Relaxed structures from a DFT study of the fcc Ir(111) / 6.9 H atoms per nm² / fcc Ir(111) junction

They can include metastable forms and reference structures, such as a clean host or a free molecule. Learned potentials proposed many of the starting structures, and made any amorphous part.

The stack (H4Ir89), relaxed in r2SCAN under constraints:
93
Lattice="8.1564 0 0 -4.0782 7.0637 0 0 0 33" pbc="T T F"
Ir 0 1.57 6.5
Ir 2.719 1.57 6.5
Ir 5.438 1.57 6.5
Ir -1.359 3.924 6.5
Ir 1.359 3.924 6.5
Ir 4.078 3.924 6.5
Ir -2.719 6.279 6.5
Ir 0 6.279 6.5
Ir 2.719 6.279 6.5
Ir 1.359 0.785 8.72
Ir 4.078 0.785 8.72
Ir 6.797 0.785 8.72
Ir 0 3.139 8.72
Ir 2.719 3.139 8.72
Ir 5.438 3.139 8.72
Ir -1.359 5.494 8.72
Ir 1.359 5.494 8.72
Ir 4.078 5.494 8.72
Ir 2.719 -0.001 10.935
Ir 5.44 0.001 10.915
Ir 8.154 0 10.915
Ir -1.36 2.354 10.926
Ir 1.357 2.355 10.915
Ir 4.08 2.355 10.915
Ir -0.001 4.706 10.915
Ir 2.718 4.708 10.924
Ir 5.437 4.706 10.915
Ir 2.719 1.565 13.134
Ir 1.358 3.923 13.148
Ir 4.079 3.923 13.147
Ir -2.716 6.279 13.135
Ir -0.004 6.28 13.134
Ir 2.719 6.278 13.147
Ir 0.001 1.567 13.154
Ir 5.435 1.567 13.153
Ir -1.36 3.925 13.154
Ir 1.36 0.785 15.373
Ir 4.08 0.785 15.373
Ir 6.797 0.781 15.384
Ir 0.005 3.141 15.383
Ir 2.719 3.105 15.363
Ir 5.435 3.14 15.384
Ir -1.358 5.492 15.373
Ir 1.331 5.51 15.363
Ir 4.108 5.51 15.363
H 2.721 4.709 16.217
Ir 1.376 2.344 17.586
Ir 4.062 2.343 17.586
Ir -1.359 2.354 17.608
Ir -2.719 4.727 17.586
Ir 0.001 4.727 17.586
Ir -4.061 7.052 17.586
Ir -1.358 7.063 17.612
Ir 1.342 7.053 17.586
H 1.616 4.071 18.026
H 3.823 4.073 18.029
H 2.721 5.981 18.027
Ir -0.005 1.573 19.82
Ir 2.72 1.573 19.819
Ir 5.447 1.573 19.821
Ir -1.358 3.915 19.82
Ir -2.722 6.275 19.818
Ir 0.005 6.275 19.819
Ir 1.369 3.928 19.866
Ir 4.071 3.927 19.864
Ir 2.719 6.268 19.864
Ir 1.362 0.784 22.055
Ir 4.08 0.784 22.055
Ir 6.799 0.791 22.071
Ir -0.004 3.135 22.072
Ir 2.721 3.134 22.057
Ir 5.446 3.135 22.071
Ir -1.357 5.494 22.055
Ir 1.358 5.495 22.057
Ir 4.084 5.495 22.056
Ir -1.358 2.353 24.259
Ir 1.361 2.353 24.259
Ir 4.08 2.353 24.259
Ir -2.717 4.708 24.259
Ir 0.002 4.708 24.259
Ir 2.72 4.708 24.259
Ir -4.077 7.062 24.259
Ir -1.358 7.062 24.259
Ir 1.361 7.062 24.259
Ir 0.002 1.568 26.478
Ir 2.72 1.568 26.478
Ir 5.439 1.568 26.478
Ir -1.358 3.923 26.478
Ir 1.361 3.923 26.478
Ir 4.08 3.923 26.478
Ir -2.717 6.277 26.478
Ir 0.002 6.277 26.478
Ir 2.72 6.277 26.478

The stack (H4Ir89), relaxed in r2SCAN under constraints:
93
Lattice="8.1564 0 0 -4.0782 7.0637 0 0 0 33" pbc="T T F"
Ir 0 1.57 6.5
Ir 2.719 1.57 6.5
Ir 5.438 1.57 6.5
Ir -1.359 3.924 6.5
Ir 1.359 3.924 6.5
Ir 4.078 3.924 6.5
Ir -2.719 6.279 6.5
Ir 0 6.279 6.5
Ir 2.719 6.279 6.5
Ir 1.359 0.785 8.72
Ir 4.078 0.785 8.72
Ir 6.797 0.785 8.72
Ir 0 3.139 8.72
Ir 2.719 3.139 8.72
Ir 5.438 3.139 8.72
Ir -1.359 5.494 8.72
Ir 1.359 5.494 8.72
Ir 4.078 5.494 8.72
Ir 0.002 0 10.915
Ir 2.716 0 10.916
Ir 5.437 -0.001 10.937
Ir -1.358 2.356 10.916
Ir 1.359 2.354 10.922
Ir 4.076 2.355 10.915
Ir -2.719 4.708 10.921
Ir -0.001 4.706 10.916
Ir 2.719 4.706 10.915
Ir 5.437 1.563 13.136
Ir -2.719 6.283 13.15
Ir 0.003 6.28 13.137
Ir 2.714 6.281 13.136
Ir -0.002 1.567 13.154
Ir 2.72 1.567 13.154
Ir -1.355 3.92 13.15
Ir 1.359 3.925 13.154
Ir 4.073 3.92 13.151
Ir 5.439 3.148 15.337
Ir -1.366 5.489 15.336
Ir 4.087 5.489 15.336
Ir 1.36 0.78 15.383
Ir 4.087 0.779 15.378
Ir 6.79 0.779 15.378
Ir -0.002 3.14 15.383
Ir 2.724 3.141 15.382
Ir 1.361 5.502 15.378
H 5.438 3.435 17.167
H -1.618 5.341 17.171
H 4.334 5.343 17.17
Ir 0.018 0.009 17.613
Ir 2.703 0.007 17.612
Ir -1.34 2.362 17.613
Ir 1.36 2.352 17.595
Ir 4.062 2.363 17.612
Ir 0 4.688 17.612
Ir 2.72 4.687 17.612
Ir 1.36 7.062 17.597
H -2.717 4.707 18.988
Ir 0.001 1.567 19.826
Ir 2.723 1.567 19.825
Ir 5.44 1.571 19.817
Ir -1.327 3.905 19.836
Ir 1.362 3.925 19.826
Ir 4.05 3.905 19.836
Ir -2.717 6.311 19.835
Ir -0.002 6.275 19.817
Ir 2.724 6.276 19.817
Ir 1.363 0.787 22.073
Ir 4.081 0.784 22.056
Ir 6.802 0.784 22.055
Ir 0.006 3.136 22.074
Ir 2.72 3.136 22.073
Ir 5.441 3.138 22.058
Ir -1.356 5.492 22.057
Ir 1.363 5.492 22.055
Ir 4.082 5.492 22.058
Ir -1.357 2.353 24.258
Ir 1.362 2.353 24.258
Ir 4.081 2.353 24.258
Ir -2.716 4.707 24.258
Ir 0.003 4.707 24.258
Ir 2.722 4.707 24.258
Ir -4.075 7.062 24.258
Ir -1.357 7.062 24.258
Ir 1.362 7.062 24.258
Ir 0.003 1.568 26.478
Ir 2.722 1.568 26.478
Ir 5.44 1.568 26.478
Ir -1.357 3.922 26.478
Ir 1.362 3.922 26.478
Ir 4.081 3.922 26.478
Ir -2.716 6.277 26.478
Ir 0.003 6.277 26.478
Ir 2.722 6.277 26.478

The stack (H4Ir89), relaxed in r2SCAN under constraints:
93
Lattice="8.1564 0 0 -4.0782 7.0637 0 0 0 33" pbc="T T F"
Ir 0 1.57 6.5
Ir 2.719 1.57 6.5
Ir 5.438 1.57 6.5
Ir -1.359 3.924 6.5
Ir 1.359 3.924 6.5
Ir 4.078 3.924 6.5
Ir -2.719 6.279 6.5
Ir 0 6.279 6.5
Ir 2.719 6.279 6.5
Ir 1.359 0.785 8.72
Ir 4.078 0.785 8.72
Ir 6.797 0.785 8.72
Ir 0 3.139 8.72
Ir 2.719 3.139 8.72
Ir 5.438 3.139 8.72
Ir -1.359 5.494 8.72
Ir 1.359 5.494 8.72
Ir 4.078 5.494 8.72
Ir 5.439 0.001 10.918
Ir -1.361 2.356 10.914
Ir 1.36 2.355 10.947
Ir 4.081 2.356 10.914
Ir -2.718 4.71 10.922
Ir -0.001 4.71 10.914
Ir 2.721 4.711 10.914
Ir -4.077 7.061 10.914
Ir -1.359 7.062 10.914
Ir -0.002 1.568 13.144
Ir 2.717 1.569 13.143
Ir 1.358 3.923 13.143
Ir 5.436 1.569 13.15
Ir -1.357 3.922 13.155
Ir 4.073 3.921 13.154
Ir -2.72 6.281 13.155
Ir -0.001 6.278 13.151
Ir 2.718 6.278 13.15
Ir 4.083 0.781 15.343
Ir 6.79 0.78 15.343
Ir 1.359 5.5 15.343
Ir 1.359 0.793 15.366
Ir 0.007 3.134 15.366
Ir 2.71 3.134 15.366
Ir 5.436 3.131 15.362
Ir -1.354 5.497 15.362
Ir 4.071 5.496 15.362
H 5.438 1.298 17.455
H 0.236 6.415 17.455
H 2.484 6.415 17.454
Ir 2.729 0.011 17.587
Ir 8.144 0.012 17.587
Ir 4.07 2.337 17.588
Ir 6.801 2.338 17.587
Ir 1.359 2.354 17.595
Ir -2.719 4.709 17.593
Ir 0.014 4.713 17.587
Ir 2.7 4.71 17.588
H 1.359 7.061 19.039
Ir 1.358 0.787 19.828
Ir 4.038 0.806 19.842
Ir 6.835 0.807 19.843
Ir 0.002 3.136 19.828
Ir 2.714 3.137 19.827
Ir 5.436 3.138 19.823
Ir 1.358 5.448 19.842
Ir -1.359 5.494 19.823
Ir 4.076 5.493 19.823
Ir 5.437 1.569 22.049
Ir -1.36 3.924 22.045
Ir 4.076 3.923 22.045
Ir -2.72 6.278 22.045
Ir -0.002 6.277 22.049
Ir 2.718 6.278 22.049
Ir 0.003 1.571 22.071
Ir 2.713 1.572 22.071
Ir 1.359 3.918 22.072
Ir 0 0 24.254
Ir 2.719 0 24.254
Ir 5.438 0 24.254
Ir -1.359 2.354 24.254
Ir 1.359 2.354 24.254
Ir 4.078 2.354 24.254
Ir -2.719 4.709 24.254
Ir 0 4.709 24.254
Ir 2.719 4.709 24.254
Ir 1.359 0.785 26.474
Ir 4.078 0.785 26.474
Ir 6.797 0.785 26.474
Ir 0 3.139 26.474
Ir 2.719 3.139 26.474
Ir 5.438 3.139 26.474
Ir -1.36 5.494 26.474
Ir 1.359 5.494 26.474
Ir 4.078 5.494 26.474

The stack (H4Ir89), relaxed in r2SCAN under constraints:
93
Lattice="8.1564 0 0 -4.0782 7.0637 0 0 0 33" pbc="T T F"
Ir 0 1.57 6.5
Ir 2.719 1.57 6.5
Ir 5.438 1.57 6.5
Ir -1.359 3.924 6.5
Ir 1.359 3.924 6.5
Ir 4.078 3.924 6.5
Ir -2.719 6.279 6.5
Ir 0 6.279 6.5
Ir 2.719 6.279 6.5
Ir 1.359 0.785 8.72
Ir 4.078 0.785 8.72
Ir 6.797 0.785 8.72
Ir 0 3.139 8.72
Ir 2.719 3.139 8.72
Ir 5.438 3.139 8.72
Ir -1.359 5.494 8.72
Ir 1.359 5.494 8.72
Ir 4.078 5.494 8.72
Ir 5.438 0 10.922
Ir 1.359 2.354 10.932
Ir 4.081 2.356 10.916
Ir 6.795 2.356 10.916
Ir -2.718 4.709 10.923
Ir -0.002 4.711 10.916
Ir 2.722 4.711 10.916
Ir -1.359 7.061 10.916
Ir 4.078 7.061 10.916
Ir 0.003 1.571 13.131
Ir 2.713 1.572 13.131
Ir 1.358 3.918 13.131
Ir 5.436 1.57 13.152
Ir -1.36 3.923 13.158
Ir 4.076 3.923 13.157
Ir -2.72 6.279 13.158
Ir -0.002 6.277 13.152
Ir 2.719 6.277 13.152
Ir 1.359 0.789 15.366
Ir 4.038 0.806 15.353
Ir 6.835 0.806 15.353
Ir 0.003 3.137 15.366
Ir 2.714 3.136 15.367
Ir 5.435 3.137 15.373
Ir 1.358 5.449 15.353
Ir -1.36 5.494 15.374
Ir 4.075 5.493 15.373
H 5.44 0.001 16.161
Ir 2.729 0.01 17.604
Ir 8.143 0.011 17.604
Ir 4.07 2.337 17.605
Ir 6.8 2.338 17.604
Ir 1.358 2.354 17.605
Ir 0.014 4.713 17.604
Ir 2.7 4.711 17.605
Ir 5.437 4.709 17.606
H 5.438 1.297 17.745
H 0.235 6.415 17.744
H 2.483 6.415 17.746
Ir 1.357 0.792 19.828
Ir 0.005 3.133 19.828
Ir 2.708 3.133 19.829
Ir 5.435 3.132 19.833
Ir -1.355 5.496 19.833
Ir 4.071 5.495 19.833
Ir 4.083 0.78 19.853
Ir 6.788 0.78 19.854
Ir 1.358 5.501 19.853
Ir 5.436 1.568 22.049
Ir -1.359 3.922 22.048
Ir 4.073 3.921 22.048
Ir -2.72 6.28 22.048
Ir -0.002 6.278 22.049
Ir 2.716 6.278 22.049
Ir 0 1.57 22.06
Ir 2.715 1.57 22.06
Ir 1.358 3.92 22.06
Ir 2.718 0 24.254
Ir 5.437 0 24.254
Ir 8.155 0 24.254
Ir 1.358 2.354 24.254
Ir 4.077 2.354 24.254
Ir 6.796 2.354 24.254
Ir -0.001 4.709 24.254
Ir 2.718 4.709 24.254
Ir 5.437 4.709 24.254
Ir 1.358 0.784 26.474
Ir 4.077 0.784 26.474
Ir 6.796 0.784 26.474
Ir -0.001 3.139 26.474
Ir 2.718 3.139 26.474
Ir 5.437 3.139 26.474
Ir -1.361 5.494 26.474
Ir 1.358 5.494 26.474
Ir 4.077 5.494 26.474

The stack (H4Ir89), relaxed in r2SCAN under constraints:
93
Lattice="8.1564 0 0 -4.0782 7.0637 0 0 0 33" pbc="T T F"
Ir 0 1.57 6.5
Ir 2.719 1.57 6.5
Ir 5.438 1.57 6.5
Ir -1.359 3.924 6.5
Ir 1.359 3.924 6.5
Ir 4.078 3.924 6.5
Ir -2.719 6.279 6.5
Ir 0 6.279 6.5
Ir 2.719 6.279 6.5
Ir 1.359 0.785 8.72
Ir 4.078 0.785 8.72
Ir 6.797 0.785 8.72
Ir 0 3.139 8.72
Ir 2.719 3.139 8.72
Ir 5.438 3.139 8.72
Ir -1.359 5.494 8.72
Ir 1.359 5.494 8.72
Ir 4.078 5.494 8.72
Ir 1.358 2.354 10.922
Ir 4.077 2.354 10.922
Ir 6.796 2.354 10.923
Ir -0.001 4.708 10.922
Ir 2.718 4.709 10.922
Ir 5.436 4.71 10.922
Ir -1.362 7.062 10.923
Ir 1.358 7.063 10.922
Ir 4.078 7.062 10.922
Ir -0.01 1.568 13.138
Ir 2.723 1.568 13.139
Ir 5.435 1.568 13.148
Ir -1.366 3.916 13.138
Ir 1.358 3.923 13.137
Ir 4.079 3.916 13.138
Ir -2.721 6.277 13.149
Ir 0.001 6.283 13.139
Ir 2.712 6.284 13.138
Ir 1.357 0.783 15.338
Ir -1.362 5.493 15.338
Ir 4.078 5.494 15.338
Ir 4.073 0.781 15.386
Ir 6.8 0.782 15.386
Ir 0.002 3.14 15.373
Ir 2.714 3.141 15.375
Ir 5.436 3.143 15.386
Ir 1.358 5.489 15.375
H 1.36 0.482 17.166
H -1.622 5.646 17.166
H 4.34 5.645 17.168
Ir -0.018 1.556 17.621
Ir 2.734 1.555 17.621
Ir 5.437 1.569 17.605
Ir -1.38 3.916 17.621
Ir 1.358 3.923 17.598
Ir 4.097 3.917 17.621
Ir -0.005 6.299 17.621
Ir 2.722 6.298 17.621
H -2.72 6.278 18.992
Ir 2.749 0.017 19.838
Ir 8.124 0.017 19.837
Ir -1.357 2.355 19.824
Ir 1.358 2.351 19.815
Ir 4.074 2.355 19.824
Ir -0.004 4.709 19.815
Ir 2.722 4.711 19.815
Ir 5.437 4.672 19.837
Ir 1.358 7.059 19.824
Ir 1.359 0.784 22.06
Ir 4.08 0.786 22.074
Ir 6.794 0.786 22.075
Ir -0.002 3.138 22.055
Ir 2.72 3.139 22.056
Ir 5.438 3.136 22.075
Ir -1.36 5.494 22.06
Ir 1.36 5.494 22.056
Ir 4.079 5.494 22.059
Ir -0.001 1.569 24.259
Ir 2.718 1.569 24.259
Ir 5.437 1.569 24.259
Ir -1.36 3.924 24.259
Ir 1.359 3.924 24.259
Ir 4.078 3.924 24.259
Ir -2.719 6.278 24.259
Ir -0.001 6.278 24.259
Ir 2.718 6.278 24.259
Ir 2.718 -0.001 26.479
Ir 5.437 -0.001 26.479
Ir 8.156 -0.001 26.479
Ir 1.359 2.354 26.479
Ir 4.078 2.354 26.479
Ir 6.797 2.354 26.479
Ir -0.001 4.709 26.479
Ir 2.718 4.709 26.479
Ir 5.437 4.709 26.479

The stack (H4Ir89), relaxed in r2SCAN under constraints:
93
Lattice="8.1564 0 0 -4.0782 7.0637 0 0 0 33" pbc="T T F"
Ir 0 1.57 6.5
Ir 2.719 1.57 6.5
Ir 5.438 1.57 6.5
Ir -1.359 3.924 6.5
Ir 1.359 3.924 6.5
Ir 4.078 3.924 6.5
Ir -2.719 6.279 6.5
Ir 0 6.279 6.5
Ir 2.719 6.279 6.5
Ir 1.359 0.785 8.72
Ir 4.078 0.785 8.72
Ir 6.797 0.785 8.72
Ir 0 3.139 8.72
Ir 2.719 3.139 8.72
Ir 5.438 3.139 8.72
Ir -1.359 5.494 8.72
Ir 1.359 5.494 8.72
Ir 4.078 5.494 8.72
Ir 0.01 0.003 10.904
Ir 2.709 0.003 10.904
Ir 5.438 0.001 10.922
Ir 1.36 2.346 10.913
Ir -1.359 2.354 10.925
Ir 4.079 2.353 10.925
Ir -2.718 4.707 10.927
Ir -0.003 4.704 10.921
Ir 2.723 4.705 10.92
Ir 1.362 3.931 13.117
Ir 0.009 6.273 13.105
Ir 2.714 6.272 13.103
Ir 0.008 1.567 13.161
Ir 2.713 1.567 13.16
Ir 5.44 1.566 13.157
Ir -1.354 3.925 13.165
Ir 4.079 3.925 13.164
Ir -2.717 6.285 13.16
H 0.203 6.031 14.873
H 2.524 6.03 14.873
H 1.361 4.236 14.98
Ir 1.362 0.788 15.386
Ir 4.056 0.799 15.383
Ir 6.826 0.798 15.383
Ir 5.441 3.134 15.375
Ir -0.006 3.162 15.409
Ir 2.733 3.161 15.409
Ir -1.358 5.463 15.41
Ir 4.085 5.463 15.41
H 1.364 6.81 15.938
Ir -1.357 2.354 17.613
Ir 1.363 2.366 17.607
Ir 4.083 2.354 17.613
Ir 0.012 4.706 17.625
Ir 2.714 4.706 17.625
Ir 5.441 4.699 17.607
Ir 4.077 7.049 17.612
Ir -1.353 7.05 17.611
Ir 1.362 7.036 17.675
Ir 0.002 1.57 19.832
Ir 2.726 1.57 19.833
Ir -1.352 3.922 19.839
Ir 1.364 3.923 19.841
Ir 4.08 3.922 19.841
Ir -2.715 6.273 19.834
Ir 0.001 6.278 19.843
Ir 2.726 6.279 19.842
Ir 5.442 1.581 19.856
Ir 5.441 3.147 22.044
Ir 1.363 0.784 22.062
Ir 4.081 0.784 22.074
Ir 6.802 0.785 22.075
Ir 0.005 3.137 22.074
Ir 2.721 3.138 22.074
Ir -1.356 5.497 22.074
Ir 1.363 5.493 22.067
Ir 4.081 5.496 22.073
Ir 0.002 0 24.268
Ir 2.721 0 24.268
Ir 5.44 0 24.268
Ir -1.357 2.354 24.268
Ir 1.361 2.354 24.268
Ir 4.08 2.354 24.268
Ir -2.717 4.709 24.268
Ir 0.002 4.709 24.268
Ir 2.721 4.709 24.268
Ir 0.002 1.57 26.488
Ir 2.721 1.57 26.488
Ir 5.44 1.57 26.488
Ir -1.357 3.924 26.488
Ir 1.361 3.924 26.488
Ir 4.08 3.924 26.488
Ir -2.717 6.279 26.488
Ir 0.002 6.279 26.488
Ir 2.721 6.279 26.488

The stack (H4Ir89), relaxed in r2SCAN under constraints:
93
Lattice="8.1564 0 0 -4.0782 7.0637 0 0 0 33" pbc="T T F"
Ir 0 1.57 6.5
Ir 2.719 1.57 6.5
Ir 5.438 1.57 6.5
Ir -1.359 3.924 6.5
Ir 1.359 3.924 6.5
Ir 4.078 3.924 6.5
Ir -2.719 6.279 6.5
Ir 0 6.279 6.5
Ir 2.719 6.279 6.5
Ir 1.359 0.785 8.72
Ir 4.078 0.785 8.72
Ir 6.797 0.785 8.72
Ir 0 3.139 8.72
Ir 2.719 3.139 8.72
Ir 5.438 3.139 8.72
Ir -1.359 5.494 8.72
Ir 1.359 5.494 8.72
Ir 4.078 5.494 8.72
Ir 2.712 0.004 10.945
Ir 5.438 0 10.914
Ir 8.153 0.001 10.914
Ir -1.359 2.354 10.926
Ir 1.357 2.356 10.915
Ir 4.08 2.355 10.914
Ir -0.001 4.708 10.913
Ir 2.72 4.708 10.92
Ir 5.438 4.706 10.914
Ir 2.723 1.57 13.147
Ir 1.358 3.921 13.146
Ir 4.079 3.923 13.147
Ir -2.719 6.274 13.149
Ir -0.009 6.283 13.132
Ir 2.721 6.28 13.145
Ir 0.005 1.566 13.154
Ir 5.436 1.567 13.155
Ir -1.358 3.925 13.156
Ir 1.385 5.48 15.313
Ir 1.37 0.779 15.381
Ir 4.08 0.783 15.375
Ir 6.809 0.775 15.377
Ir 0.016 3.135 15.377
Ir 2.727 3.145 15.364
Ir 5.428 3.144 15.381
Ir -1.358 5.493 15.375
Ir 4.077 5.484 15.364
H 1.579 5.365 17.05
Ir 5.44 0.029 17.605
Ir 1.386 2.334 17.579
Ir -1.36 2.355 17.603
Ir 4.057 2.354 17.579
Ir -0.022 4.691 17.605
Ir 5.425 4.727 17.579
Ir -4.048 7.048 17.578
Ir -1.352 7.059 17.613
H 3.812 4.081 18.009
H 1.678 3.969 18.115
H 2.836 5.98 18.116
Ir -0.002 1.571 19.828
Ir 2.722 1.57 19.824
Ir 5.447 1.573 19.828
Ir -1.357 3.916 19.827
Ir -2.718 6.275 19.824
Ir 0.006 6.276 19.831
Ir 1.372 3.925 19.885
Ir 4.075 3.925 19.871
Ir 2.724 6.268 19.883
Ir 1.365 0.782 22.062
Ir 4.083 0.783 22.063
Ir 6.803 0.794 22.084
Ir -0.004 3.131 22.085
Ir 2.725 3.133 22.068
Ir 5.449 3.134 22.075
Ir -1.355 5.493 22.063
Ir 1.362 5.493 22.066
Ir 4.088 5.494 22.068
Ir -1.356 2.352 24.269
Ir 1.363 2.352 24.269
Ir 4.082 2.352 24.269
Ir -2.715 4.707 24.269
Ir 0.004 4.707 24.269
Ir 2.722 4.707 24.269
Ir -4.075 7.061 24.269
Ir -1.356 7.061 24.269
Ir 1.363 7.061 24.269
Ir 0.004 1.568 26.489
Ir 2.722 1.568 26.489
Ir 5.441 1.568 26.489
Ir -1.356 3.922 26.489
Ir 1.363 3.922 26.489
Ir 4.082 3.922 26.489
Ir -2.715 6.277 26.489
Ir 0.004 6.277 26.489
Ir 2.722 6.277 26.489

The stack (H4Ir89), relaxed in r2SCAN under constraints:
93
Lattice="8.1564 0 0 -4.0782 7.0637 0 0 0 33" pbc="T T F"
Ir 0 1.57 6.5
Ir 2.719 1.57 6.5
Ir 5.438 1.57 6.5
Ir -1.359 3.924 6.5
Ir 1.359 3.924 6.5
Ir 4.078 3.924 6.5
Ir -2.719 6.279 6.5
Ir 0 6.279 6.5
Ir 2.719 6.279 6.5
Ir 1.359 0.785 8.72
Ir 4.078 0.785 8.72
Ir 6.797 0.785 8.72
Ir 0 3.139 8.72
Ir 2.719 3.139 8.72
Ir 5.438 3.139 8.72
Ir -1.359 5.494 8.72
Ir 1.359 5.494 8.72
Ir 4.078 5.494 8.72
Ir 5.44 -0.001 10.917
Ir 8.155 0.001 10.914
Ir -1.359 2.354 10.925
Ir 1.357 2.353 10.914
Ir 4.079 2.356 10.916
Ir 0 4.706 10.917
Ir 2.718 4.709 10.921
Ir 5.437 4.705 10.915
Ir -1.355 7.06 10.94
Ir 2.717 1.56 13.137
Ir 4.084 3.92 13.146
Ir -2.714 6.282 13.138
Ir -0.001 6.278 13.144
Ir 2.72 6.279 13.149
Ir 0 1.567 13.156
Ir 5.433 1.567 13.156
Ir -1.361 3.926 13.156
Ir 1.357 3.92 13.151
Ir 2.714 3.157 15.33
Ir 4.059 5.488 15.33
Ir 1.358 0.784 15.376
Ir 4.069 0.781 15.381
Ir 6.788 0.775 15.381
Ir 5.436 3.139 15.384
Ir 0.004 3.151 15.38
Ir -1.361 5.502 15.381
Ir 1.353 5.497 15.359
H 2.832 3.442 17.101
H 3.872 5.242 17.103
Ir 0.004 0.006 17.605
Ir 2.713 0.002 17.613
Ir -1.353 2.349 17.603
Ir 1.355 2.345 17.604
Ir 4.108 2.367 17.631
Ir -0.004 4.738 17.579
Ir 5.441 4.676 17.63
Ir 1.33 7.05 17.578
H 1.564 4.172 18.103
H 2.606 5.978 18.105
Ir 0.003 1.569 19.832
Ir 2.73 1.577 19.83
Ir 5.448 1.57 19.829
Ir -1.355 3.915 19.828
Ir -2.721 6.265 19.83
Ir 0.004 6.276 19.827
Ir 1.381 3.927 19.881
Ir 4.085 3.919 19.851
Ir 2.726 6.259 19.882
Ir 1.361 0.784 22.063
Ir 4.082 0.785 22.063
Ir 6.8 0.794 22.08
Ir -0.006 3.133 22.08
Ir 2.718 3.138 22.067
Ir 5.441 3.138 22.076
Ir -1.358 5.493 22.063
Ir 1.356 5.495 22.07
Ir 4.08 5.496 22.065
Ir 0 0 24.268
Ir 2.719 0 24.268
Ir 5.437 0 24.268
Ir -1.36 2.354 24.268
Ir 1.359 2.354 24.268
Ir 4.078 2.354 24.268
Ir -2.719 4.709 24.268
Ir 0 4.709 24.268
Ir 2.719 4.709 24.268
Ir 0 1.569 26.488
Ir 2.719 1.569 26.488
Ir 5.437 1.569 26.488
Ir -1.36 3.924 26.488
Ir 1.359 3.924 26.488
Ir 4.078 3.924 26.488
Ir -2.719 6.279 26.488
Ir 0 6.279 26.488
Ir 2.719 6.279 26.488

The stack (H4Ir89), relaxed in r2SCAN under constraints:
93
Lattice="8.1564 0 0 -4.0782 7.0637 0 0 0 33" pbc="T T F"
Ir 0 1.57 6.5
Ir 2.719 1.57 6.5
Ir 5.438 1.57 6.5
Ir -1.359 3.924 6.5
Ir 1.359 3.924 6.5
Ir 4.078 3.924 6.5
Ir -2.719 6.279 6.5
Ir 0 6.279 6.5
Ir 2.719 6.279 6.5
Ir 1.359 0.785 8.72
Ir 4.078 0.785 8.72
Ir 6.797 0.785 8.72
Ir 0 3.139 8.72
Ir 2.719 3.139 8.72
Ir 5.438 3.139 8.72
Ir -1.359 5.494 8.72
Ir 1.359 5.494 8.72
Ir 4.078 5.494 8.72
Ir 1.358 2.354 10.921
Ir 4.077 2.354 10.922
Ir 6.796 2.354 10.923
Ir -0.001 4.708 10.921
Ir 2.718 4.709 10.921
Ir 5.436 4.709 10.923
Ir -1.361 7.063 10.924
Ir 1.358 7.062 10.922
Ir 4.077 7.062 10.923
Ir -0.008 1.565 13.136
Ir 2.722 1.565 13.136
Ir 5.435 1.568 13.146
Ir -1.367 3.919 13.136
Ir 1.357 3.923 13.133
Ir 4.081 3.919 13.136
Ir -0.002 6.284 13.136
Ir 2.715 6.284 13.136
Ir -2.721 6.277 13.151
Ir 1.359 0.827 15.369
Ir 4.069 0.779 15.385
Ir 6.805 0.78 15.385
Ir -0.006 3.135 15.368
Ir 2.722 3.136 15.369
Ir 5.437 3.148 15.385
Ir -1.323 5.472 15.369
Ir 1.358 5.498 15.369
Ir 4.04 5.472 15.369
H -2.721 6.277 16.202
Ir 0.017 1.576 17.596
Ir 2.701 1.575 17.596
Ir 5.437 1.569 17.612
Ir -1.345 3.935 17.596
Ir 1.358 3.923 17.612
Ir 4.063 3.935 17.596
Ir -0.004 6.26 17.596
Ir 2.721 6.259 17.596
H -2.721 5.01 18.023
H -3.818 6.91 18.025
H -1.622 6.911 18.023
Ir 5.437 0.007 19.82
Ir 4.084 2.349 19.82
Ir 6.789 2.349 19.821
Ir 1.359 2.35 19.816
Ir -0.004 4.71 19.816
Ir 2.722 4.711 19.816
Ir -2.719 4.716 19.864
Ir -4.072 7.059 19.864
Ir -1.367 7.059 19.866
Ir 1.359 0.788 22.058
Ir 4.083 0.787 22.072
Ir 6.792 0.787 22.072
Ir 0 3.139 22.055
Ir 2.719 3.139 22.055
Ir 5.438 3.133 22.072
Ir -1.356 5.491 22.058
Ir 1.36 5.493 22.055
Ir 4.075 5.491 22.057
Ir 0 1.569 24.259
Ir 2.719 1.569 24.259
Ir 5.438 1.569 24.259
Ir -1.359 3.923 24.259
Ir 1.359 3.923 24.259
Ir 4.078 3.923 24.259
Ir -2.719 6.278 24.259
Ir 0 6.278 24.259
Ir 2.719 6.278 24.259
Ir -1.359 2.354 26.479
Ir 1.359 2.354 26.479
Ir 4.078 2.354 26.479
Ir -2.719 4.708 26.479
Ir 0 4.708 26.479
Ir 2.719 4.708 26.479
Ir -4.078 7.063 26.479
Ir -1.359 7.063 26.479
Ir 1.359 7.063 26.479
